Relaxed crystal structures

SrMg6In2 (P4/mmm), relaxed in r2SCAN:
{"group": "P4/mmm", "cell": {"a": 4.725, "c": 10.398}, "sites": [["Sr", "1a", 0, 0, 0], ["Mg", "1b", 0, 0, 0.5], ["Mg", "1d", 0.5, 0.5, 0.5], ["Mg", "4i", 0, 0.5, 0.2986], ["In", "2h", 0.5, 0.5, 0.1367]]}

Li5MgPb3 (P63/mcm), relaxed in r2SCAN:
{"group": "P6_3/mcm", "cell": {"a": 8.406, "c": 6.029}, "sites": [["Li", "4d", "1/3", "2/3", 0], ["Li", "6g", 0.3345, 0, 0.25], ["Mg", "2b", 0, 0, 0], ["Pb", "6g", 0.6654, 0, 0.25]]}

Li5MgPb3 (P3m1), relaxed in r2SCAN:
{"group": "P3m1", "cell": {"a": 4.861, "c": 9.373}, "sites": [["Pb", "1a", 0, 0, 0], ["Pb", "1a", 0, 0, 0.3286], ["Mg", "1a", 0, 0, 0.6804], ["Li", "1b", "1/3", "2/3", 0.1282], ["Li", "1b", "1/3", "2/3", 0.4719], ["Li", "1b", "1/3", "2/3", 0.8136], ["Li", "1c", "2/3", "1/3", 0.2574], ["Pb", "1c", "2/3", "1/3", 0.5977], ["Li", "1c", "2/3", "1/3", 0.9226]]}
